Relaxed structures from a DFT study of F at the asymmetric 52.2° grain boundary (3 -4 0)/(2 -11 10) (Σ75) in CsCl-type NiAl

They can include metastable forms and reference structures, such as a clean host or a free molecule. Learned potentials proposed many of the starting structures, and made any amorphous part.

A form of the boundary (Al157F8Ni157), relaxed in r2SCAN:
322
Lattice="8.5913 0 0.0046 -2.8638 14.3188 0.0038 1.3075 -6.1211 31.4369" pbc="T T T"
Al 0 0 0
Al 2.87 0.003 0.008
Ni -1.431 12.327 0.382
Ni 1.437 12.336 0.399
Ni 4.314 12.331 0.378
Al 0.012 10.324 0.598
Al 2.883 10.332 0.591
Al 5.733 10.322 0.588
Ni -1.421 8.288 0.828
Ni 1.444 8.313 0.831
Ni 4.289 8.292 0.827
Al 0.01 6.295 1.135
Al 5.715 6.289 1.144
Al 2.844 6.283 1.156
Ni 1.421 4.273 1.409
Ni 4.273 4.267 1.407
Ni 7.148 4.299 1.378
Al 5.747 2.26 1.64
Al -0.022 2.266 1.679
Al 2.834 2.262 1.662
Ni 1.446 0.294 2.1
Ni 4.287 0.279 2.108
Ni 7.151 0.279 2.057
Al -0.002 12.622 2.396
Al 2.876 12.622 2.378
Al 5.759 12.63 2.395
Ni -1.427 10.596 2.591
Ni 1.444 10.609 2.585
Ni 4.336 10.627 2.597
Al 0.01 8.583 2.82
Al 2.906 8.589 2.79
Al 5.711 8.579 2.768
Ni 4.253 6.558 3.134
Ni 7.196 6.574 3.116
Ni 1.393 6.577 3.18
Al 2.846 4.517 3.442
Al -0.061 4.552 3.367
Al 5.717 4.56 3.368
Ni 4.352 2.548 3.528
Ni 1.324 2.566 3.673
Ni 7.129 2.553 3.746
Al -0.038 0.565 4.072
Al 5.732 0.538 4.151
Al 2.899 0.714 4.223
Ni 1.418 12.886 4.415
Ni 4.323 12.876 4.444
Ni -1.32 12.952 4.509
Al 0.025 10.82 4.609
Al 2.885 10.887 4.571
Al 5.823 10.914 4.625
Ni -1.532 8.825 4.673
Ni 1.553 8.872 4.66
Ni 4.361 8.914 4.778
Al 5.72 6.853 4.991
Al 2.847 6.802 5.112
Ni 1.286 4.909 5.259
Al -0.073 6.881 5.324
Ni 7.08 4.792 5.364
Ni 4.368 4.914 5.371
Ni 2.857 3.018 5.513
Al 5.47 2.777 5.621
Al 0.113 2.902 5.912
Ni 1.261 0.757 6.051
Ni 7.263 0.836 6.195
Al 5.814 -1.196 6.461
Ni 0.062 9.032 6.471
Ni 4.301 10.924 6.506
Al 5.731 13.042 6.518
Al 3.078 -0.941 6.615
Ni 1.485 11.13 6.551
Ni -1.199 11.269 6.637
Al 2.695 9.053 6.778
Al 6.028 9.087 6.85
F 2.983 7.209 6.861
Ni 5.076 1.065 7.318
Al 2.811 1.804 7.388
Al 5.905 5.446 7.414
Ni 6.857 3.064 7.464
Al 2.058 4.517 7.472
Ni -0.248 5.143 7.473
F 5.673 7.348 7.461
Ni 4.293 3.691 7.612
Al 0.309 7.329 8.03
Al -0.324 9.976 8.502
Al 0.564 0.961 8.619
F 2.811 8.745 8.56
Ni 5.756 10.723 8.6
Al 3.349 11.299 8.617
Ni 1.005 12.032 8.766
Al -1.345 12.59 8.774
Ni 7.715 -1.025 8.853
Al 5.38 -0.411 9.091
Ni 3.021 0.204 9.062
F 3.986 6.759 9.211
Ni 6.88 1.524 9.288
Al -0.2 3.556 9.333
Al 4.559 2.203 9.421
Ni 2.203 2.936 9.452
Ni 5.998 4.178 9.556
Al 3.693 4.992 9.634
Ni 1.194 5.569 9.694
Al 7.361 6.162 9.854
Al 2.58 7.615 10.001
Ni 0.088 8.238 10.243
Al 6.307 9.011 10.256
Al 1.532 10.349 10.533
Ni 4.012 9.836 10.565
Ni -0.845 11.006 10.631
Al 5.41 11.75 10.739
Ni 5.87 -2.017 10.831
Ni 1.11 -0.534 10.826
Al 3.465 -1.315 10.938
Al 7.335 -0.001 11.095
Al 2.597 1.347 11.249
Ni 0.228 1.973 11.161
Ni 4.968 0.645 11.25
Al 6.428 2.627 11.435
Ni 4.025 3.366 11.532
Al 1.63 3.983 11.578
Ni -0.74 4.587 11.607
Al 5.481 5.33 11.737
Ni 3.03 5.944 11.905
Al 0.68 6.604 11.943
Ni 6.894 7.34 12.025
Al 4.505 8.003 12.126
Ni 2.133 8.635 12.148
Al -0.295 9.355 12.388
Ni 5.917 10.056 12.517
Al 3.49 10.716 12.661
Ni 1.082 11.396 12.719
Al 1.576 -2.225 12.777
Ni 7.78 -1.596 12.934
Al 5.406 -0.95 13.031
Ni 3.029 -0.233 13.099
Al 0.645 0.414 13.121
Ni 6.847 1.04 13.302
Al 4.482 1.738 13.383
Ni 2.105 2.394 13.451
Al -0.279 3.035 13.487
Ni 5.937 3.717 13.594
Al 3.553 4.378 13.717
Ni 1.176 5.025 13.783
Al 7.374 5.698 13.859
Ni 5.003 6.386 13.917
Al 2.599 7.047 14.043
Ni 0.219 7.694 14.124
Al 6.419 8.376 14.261
Ni 4.036 9.041 14.363
Al 1.628 9.71 14.429
Ni -0.77 10.413 14.559
Al 5.432 11.074 14.696
Ni 5.884 -2.567 14.831
Al 3.498 -1.877 14.889
Ni 1.1 -1.203 14.962
Al 7.318 -0.553 15.114
Ni 4.934 0.123 15.225
Al 2.541 0.792 15.288
Ni 0.16 1.45 15.34
Al 6.379 2.123 15.467
Ni 3.99 2.78 15.562
Al 1.603 3.433 15.648
Ni -0.77 4.105 15.719
Al 5.449 4.776 15.791
Ni 3.061 5.43 15.876
Al 0.673 6.087 15.971
Ni 6.891 6.759 16.098
Al 4.51 7.417 16.15
Ni 2.118 8.086 16.213
Al -0.266 8.763 16.324
Ni 5.951 9.413 16.477
Al 3.553 10.086 16.549
Ni 1.168 10.777 16.607
Al 1.62 -2.864 16.742
Ni 7.822 -2.203 16.88
Al 5.423 -1.501 17.01
Ni 3.016 -0.832 17.076
Al 0.633 -0.167 17.177
Ni 6.833 0.515 17.314
Al 4.452 1.162 17.395
Ni 2.049 1.823 17.521
Al -0.322 2.511 17.58
Ni 5.876 3.185 17.655
Al 3.498 3.831 17.722
Ni 1.114 4.492 17.844
Al 7.33 5.175 17.952
Ni 4.946 5.815 17.987
Al 2.57 6.471 18.055
Ni 0.204 7.17 18.136
Al 6.406 7.795 18.317
Ni 4.023 8.442 18.339
Al 1.646 9.159 18.407
Ni -0.729 9.805 18.504
Ni 5.97 -3.187 18.719
Al 5.475 10.435 18.661
Al 3.562 -2.507 18.777
Ni 1.135 -1.847 18.921
Al 7.347 -1.145 19.05
Ni 4.918 -0.425 19.291
Al 2.546 0.207 19.312
Ni 0.158 0.87 19.414
Al 6.372 1.605 19.495
Ni 4.021 2.266 19.534
Al 1.57 2.879 19.701
Ni 7.792 3.623 19.832
Al 5.422 4.226 19.861
Ni 3.027 4.844 19.906
Al 0.624 5.582 20.003
Al 4.454 6.862 20.189
Ni 2.083 7.564 20.188
Ni 6.823 6.236 20.277
Al -0.283 8.211 20.343
Al 3.586 9.525 20.501
Ni 5.942 8.743 20.612
Ni 1.182 10.226 20.608
Al 1.642 -3.54 20.7
Ni 7.896 -2.796 20.807
Al 5.52 -2.14 20.906
Ni 3.04 -1.627 20.873
Al 0.745 -0.802 21.183
Ni 6.964 -0.029 21.195
Al 4.472 0.595 21.437
Al -0.309 2.048 21.584
Ni 5.858 2.641 21.744
Al 3.358 3.217 21.804
Ni 1.054 4.031 21.882
Ni 4.848 5.274 21.986
Al 2.493 6.006 22.018
Al 7.252 4.653 22.106
F 3.066 1.45 22.228
Ni 0.171 6.685 22.15
Al 1.672 8.62 22.348
Ni 4.031 8.005 22.377
Ni -0.663 9.234 22.586
Al 8.396 -4.38 22.664
Ni 6.047 -3.823 22.672
Al 3.703 -3.09 22.822
Ni 1.296 -2.513 22.838
Al 6.488 7.248 22.819
Al 7.375 -1.767 22.936
F 4.241 -0.536 22.879
Al 6.743 0.881 23.408
Ni 2.759 4.519 23.827
F 1.379 0.862 23.978
Al 1.147 2.764 24.025
Ni 7.3 3.066 23.965
Al 4.993 3.693 23.966
Ni 0.195 5.145 23.975
Al 4.24 6.405 24.05
Ni 1.976 7.144 24.12
Al 1.024 -0.877 24.589
F 4.069 1 24.577
Al 4.357 -0.843 24.661
Ni 8.251 -3.06 24.801
Al 3.974 9.15 24.824
Al 1.321 -4.833 24.921
Ni 5.567 -2.92 24.887
Ni 2.751 -2.714 24.932
Ni 6.989 -0.823 24.967
Al 1.238 9.405 24.977
Ni -0.211 7.373 25.243
Ni 5.791 7.452 25.387
Al 6.939 5.307 25.526
Al 1.581 5.432 25.818
Ni 4.195 5.191 25.925
Al 7.124 1.328 26.114
Ni 2.684 3.295 26.068
Ni -0.029 3.417 26.074
Ni 5.765 3.3 26.18
Al 4.204 1.407 26.327
Al 1.332 1.356 26.447
Ni 2.691 -0.704 26.661
Al 1.229 -2.705 26.814
Al 7.026 -2.611 26.829
Ni 5.498 -0.663 26.779
Ni 8.584 -0.616 26.765
Ni 8.371 -4.742 26.929
Al 4.167 -2.677 26.868
Ni 2.728 -4.667 26.994
Ni 5.634 -4.677 27.023
Al 4.152 7.495 27.216
Al 1.32 7.671 27.287
Al 7.089 7.644 27.366
Ni -0.077 5.656 27.692
Ni 5.727 5.643 27.765
Ni 2.699 5.661 27.911
Al 4.205 3.693 27.996
Al 1.335 3.649 28.071
Al 7.112 3.657 28.071
Ni -0.145 1.635 28.323
Ni 5.659 1.632 28.258
Ni 2.799 1.651 28.304
Al 4.146 -0.379 28.648
Al 7.041 -0.374 28.618
Al 1.341 -0.37 28.67
Ni 2.715 -2.418 28.841
Ni 8.478 -2.387 28.847
Ni 5.607 -2.399 28.853
Al 1.292 -4.421 29.043
Al 7.053 -4.413 29.043
Al 4.176 -4.413 29.06
Ni 2.765 7.931 29.33
Ni 5.605 7.915 29.338
Ni -0.1 7.931 29.381
Al 1.304 5.949 29.799
Al 4.218 5.948 29.776
Al 7.073 5.944 29.76
Ni 2.779 3.942 30.031
Ni 5.631 3.936 30.029
Ni -0.096 3.91 30.061
Al 1.337 1.921 30.295
Al 4.207 1.927 30.283
Al 7.042 1.915 30.304
Ni 2.762 -0.083 30.612
Ni 5.608 -0.104 30.608
Ni 8.472 -0.078 30.61
Al 4.169 -2.123 30.847
Al 7.04 -2.115 30.84
Al 1.318 -2.113 30.851
Ni 5.615 -4.126 31.039
Ni 2.738 -4.121 31.06
Ni 8.482 -4.118 31.057
Al 7.045 -6.112 31.426

A form of the boundary (Al157F8Ni157), relaxed in r2SCAN:
322
Lattice="8.5913 0 0.0036 -2.8638 14.3188 0.0051 1.3194 -6.1253 31.4315" pbc="T T T"
Al 0 0 0
Al 2.87 0.002 0.008
Ni -1.431 12.325 0.385
Ni 1.44 12.337 0.398
Ni 4.309 12.33 0.377
Al 0.018 10.324 0.617
Al 2.881 10.331 0.603
Al 5.727 10.322 0.603
Ni -1.42 8.289 0.846
Ni 1.441 8.306 0.842
Ni 4.289 8.288 0.835
Al 0.01 6.294 1.127
Al 5.715 6.289 1.135
Al 2.846 6.28 1.151
Ni 7.141 4.296 1.342
Ni 1.43 4.27 1.396
Ni 4.272 4.264 1.395
Al 5.747 2.259 1.637
Al -0.018 2.264 1.673
Al 2.836 2.263 1.662
Ni 1.45 0.289 2.097
Ni 4.283 0.276 2.108
Ni 7.155 0.279 2.053
Al 0 12.616 2.396
Al 2.875 12.624 2.38
Al 5.756 12.628 2.395
Ni -1.43 10.595 2.6
Ni 1.453 10.601 2.605
Ni 4.325 10.618 2.619
Al 0.016 8.585 2.848
Al 2.906 8.581 2.797
Al 5.695 8.581 2.784
Ni 4.256 6.546 3.13
Ni 7.192 6.585 3.107
Ni 1.4 6.573 3.18
Al -0.078 4.546 3.313
Al 5.735 4.557 3.342
Ni 4.353 2.557 3.527
Al 2.848 4.53 3.451
Ni 1.33 2.569 3.673
Ni 7.136 2.552 3.747
Al 5.733 0.545 4.133
Al -0.03 0.573 4.063
Al 2.905 0.73 4.217
Ni 1.407 12.902 4.416
Ni 4.328 12.895 4.442
Ni -1.317 12.963 4.503
Al 0.022 10.815 4.611
Al 2.884 10.923 4.579
Al 5.811 10.918 4.624
Ni -1.56 8.832 4.679
Ni 1.593 8.839 4.697
Ni 4.317 8.892 4.852
Al 5.721 6.863 4.995
Al 2.863 6.82 5.146
Ni 1.192 4.887 5.197
Ni 4.456 4.891 5.332
Al -0.078 6.901 5.317
Ni 7.105 4.802 5.351
Ni 2.856 3.094 5.52
Al 5.483 2.763 5.62
Al 0.135 2.913 5.943
Ni 1.276 0.792 6.035
Ni 7.259 0.866 6.17
Al 5.816 -1.158 6.462
Al 8.61 -1.219 6.497
Ni 0.043 9.054 6.457
Ni 4.339 11.023 6.525
Ni 1.439 11.211 6.546
Al 3.068 -0.903 6.622
Ni -1.235 11.28 6.631
Al 2.703 9.243 6.723
F 2.859 6.472 6.938
Al 6.008 9.08 6.855
Ni 5.085 1.078 7.338
Al 2.814 1.85 7.377
Al 2.181 4.751 7.394
Al 5.944 5.437 7.414
Ni 6.873 3.063 7.468
Ni -0.212 5.137 7.474
F 5.666 7.331 7.469
Ni 4.334 3.675 7.614
Al 0.315 7.346 8.019
F 2.814 8.45 8.284
Al -0.334 9.981 8.494
Al 0.559 0.965 8.604
Ni 5.748 10.704 8.611
Al 3.338 11.291 8.639
Ni 7.704 -1.036 8.836
Ni 0.989 12.035 8.78
Al -1.356 12.588 8.769
Ni 3.009 0.225 9.045
Al 5.37 -0.414 9.096
Ni 6.88 1.524 9.292
Al -0.188 3.564 9.332
F 4.051 6.723 9.272
Al 4.558 2.204 9.433
Ni 2.215 2.987 9.43
Ni 6.019 4.169 9.561
Al 3.717 4.97 9.669
Ni 1.211 5.576 9.707
Al 7.381 6.158 9.855
Al 2.631 7.661 9.954
Ni 0.112 8.232 10.226
Al 6.309 9.003 10.257
Ni 3.995 9.812 10.546
Al 1.549 10.329 10.5
Ni -0.842 11.007 10.625
Al 5.404 11.747 10.737
Ni 5.866 -2.007 10.845
Ni 1.107 -0.525 10.811
Al 3.46 -1.307 10.934
Al 7.336 -0.001 11.091
Al 2.595 1.36 11.233
Ni 0.233 1.977 11.15
Ni 4.969 0.648 11.256
Al 6.437 2.624 11.442
Ni 4.038 3.364 11.546
Al 1.639 3.985 11.579
Ni -0.729 4.584 11.611
Al 5.499 5.326 11.75
Ni 3.04 5.946 11.915
Al 0.694 6.606 11.938
Ni 6.907 7.339 12.018
Al 4.516 8.003 12.128
Ni 2.143 8.628 12.145
Al -0.288 9.353 12.374
Ni 5.915 10.06 12.507
Al 3.493 10.712 12.654
Ni 1.088 11.388 12.697
Al 1.578 -2.223 12.769
Ni 7.778 -1.596 12.933
Al 5.404 -0.951 13.035
Ni 3.03 -0.229 13.093
Al 0.648 0.414 13.113
Ni 6.85 1.033 13.308
Al 4.486 1.735 13.388
Ni 2.11 2.392 13.445
Al -0.273 3.03 13.487
Ni 5.946 3.714 13.601
Al 3.558 4.378 13.72
Ni 1.177 5.023 13.782
Al 7.379 5.7 13.859
Ni 5.005 6.388 13.918
Al 2.602 7.048 14.043
Ni 0.221 7.697 14.118
Al 6.422 8.379 14.257
Ni 4.036 9.044 14.363
Al 1.63 9.712 14.423
Ni -0.77 10.413 14.545
Al 5.435 11.073 14.696
Ni 5.888 -2.573 14.829
Al 3.502 -1.881 14.878
Ni 1.106 -1.205 14.954
Al 7.323 -0.56 15.117
Ni 4.938 0.118 15.226
Al 2.546 0.789 15.284
Ni 0.167 1.444 15.336
Al 6.385 2.118 15.469
Ni 3.996 2.778 15.56
Al 1.607 3.43 15.643
Ni -0.766 4.104 15.717
Al 5.453 4.778 15.791
Ni 3.064 5.429 15.873
Al 0.675 6.089 15.964
Ni 6.893 6.763 16.098
Al 4.514 7.418 16.15
Ni 2.122 8.089 16.207
Al -0.263 8.767 16.317
Ni 5.954 9.412 16.48
Al 3.558 10.088 16.555
Ni 1.172 10.781 16.605
Al 1.625 -2.866 16.738
Ni 7.83 -2.206 16.889
Al 5.43 -1.505 17.011
Ni 3.024 -0.836 17.07
Al 0.638 -0.172 17.176
Ni 6.839 0.511 17.316
Al 4.458 1.159 17.391
Ni 2.055 1.82 17.516
Al -0.319 2.507 17.575
Ni 5.883 3.185 17.651
Al 3.502 3.829 17.714
Ni 1.114 4.494 17.833
Al 7.333 5.177 17.947
Ni 4.95 5.815 17.989
Al 2.574 6.472 18.046
Ni 0.21 7.174 18.126
Al 6.412 7.794 18.321
Ni 4.03 8.437 18.341
Al 1.655 9.159 18.399
Ni -0.718 9.804 18.5
Ni 5.972 -3.181 18.737
Al 5.482 10.431 18.665
Al 3.567 -2.504 18.779
Ni 1.145 -1.853 18.926
Al 7.348 -1.146 19.059
Ni 4.917 -0.42 19.289
Al 2.544 0.204 19.306
Ni 0.153 0.868 19.416
Al 6.366 1.601 19.496
Ni 4.02 2.261 19.519
Al 1.561 2.882 19.683
Ni 7.789 3.623 19.823
Al 5.421 4.222 19.855
Ni 3.022 4.843 19.888
Al 0.623 5.583 19.991
Al 4.465 6.848 20.201
Ni 2.091 7.559 20.178
Ni 6.827 6.231 20.283
Al -0.276 8.209 20.342
Al 3.6 9.515 20.5
Ni 5.953 8.733 20.623
Ni 1.194 10.214 20.589
Al 1.656 -3.54 20.697
Ni 7.902 -2.8 20.809
Al 5.511 -2.121 20.933
Ni 3.065 -1.605 20.888
Al 0.751 -0.795 21.177
Ni 6.947 -0.025 21.207
Al 4.429 0.547 21.48
Al -0.321 2.049 21.579
Ni 5.849 2.632 21.727
Al 3.343 3.238 21.764
Ni 1.041 4.038 21.872
Ni 4.845 5.22 22.004
Al 2.502 6.003 22.001
Al 7.247 4.643 22.102
Ni 0.18 6.683 22.141
F 3.009 1.485 22.162
Al 1.69 8.621 22.337
Ni 4.05 7.982 22.389
Ni -0.644 9.244 22.597
Al 8.416 -4.381 22.665
Ni 6.071 -3.828 22.653
Al 3.722 -3.083 22.794
Ni 1.312 -2.497 22.823
Al 6.501 7.242 22.83
Al 7.394 -1.774 22.939
F 4.246 -0.243 23.15
Al 6.745 0.861 23.415
Ni 2.726 4.532 23.819
F 1.394 0.876 23.965
Al 1.116 2.77 24.02
Ni 7.272 3.07 23.96
Al 4.879 3.456 24.04
Ni 0.187 5.144 23.966
Al 4.246 6.357 24.056
Ni 1.975 7.129 24.096
F 4.201 1.735 24.496
Al 1.052 -0.873 24.579
Al 4.357 -1.035 24.71
Ni 8.295 -3.073 24.802
Al 3.992 9.11 24.812
Ni 5.621 -3.003 24.888
Ni 2.721 -2.816 24.909
Al -1.55 9.426 24.936
Ni 7.017 -0.846 24.977
Al 1.244 9.365 24.971
Ni -0.199 7.341 25.263
Ni 5.784 7.415 25.399
Al 6.925 5.295 25.491
Al 1.576 5.444 25.814
Ni 4.203 5.113 25.914
Al 7.137 1.306 26.117
Ni 2.604 3.316 26.102
Ni -0.045 3.405 26.083
Ni 5.868 3.32 26.237
Al 4.197 1.387 26.288
Al 1.339 1.344 26.439
Ni 2.743 -0.685 26.582
Ni 5.467 -0.632 26.737
Al 1.249 -2.711 26.81
Al 7.038 -2.608 26.823
Ni 8.62 -0.625 26.755
Ni 8.377 -4.756 26.931
Al 4.176 -2.715 26.854
Ni 2.732 -4.688 26.992
Ni 5.653 -4.695 27.018
Al 4.154 7.478 27.216
Al 1.327 7.662 27.3
Al 7.09 7.634 27.371
Ni -0.076 5.655 27.687
Ni 5.73 5.638 27.761
Ni 2.707 5.65 27.907
Al 4.212 3.677 27.983
Al 1.324 3.651 28.091
Al 7.138 3.661 28.121
Ni -0.132 1.622 28.327
Ni 5.659 1.634 28.253
Ni 2.804 1.662 28.304
Al 1.365 -0.374 28.65
Al 4.154 -0.374 28.637
Al 7.044 -0.378 28.586
Ni 2.735 -2.411 28.815
Ni 5.607 -2.393 28.828
Ni 8.49 -2.388 28.834
Al 1.304 -4.42 29.039
Al 7.06 -4.408 29.038
Al 4.185 -4.417 29.054
Ni 2.777 7.931 29.325
Ni 5.609 7.918 29.337
Ni -0.095 7.928 29.381
Al 1.312 5.948 29.796
Al 4.224 5.945 29.771
Al 7.078 5.943 29.761
Ni 2.787 3.943 30.039
Ni 5.63 3.937 30.037
Ni -0.081 3.911 30.092
Al 1.344 1.918 30.299
Al 4.214 1.927 30.282
Al 7.05 1.913 30.306
Ni 2.771 -0.08 30.599
Ni 5.619 -0.099 30.592
Ni 8.48 -0.081 30.587
Al 1.333 -2.115 30.831
Al 4.179 -2.124 30.83
Al 7.042 -2.117 30.816
Ni 5.62 -4.13 31.035
Ni 8.491 -4.118 31.049
Ni 2.751 -4.123 31.056
Al 7.054 -6.113 31.421
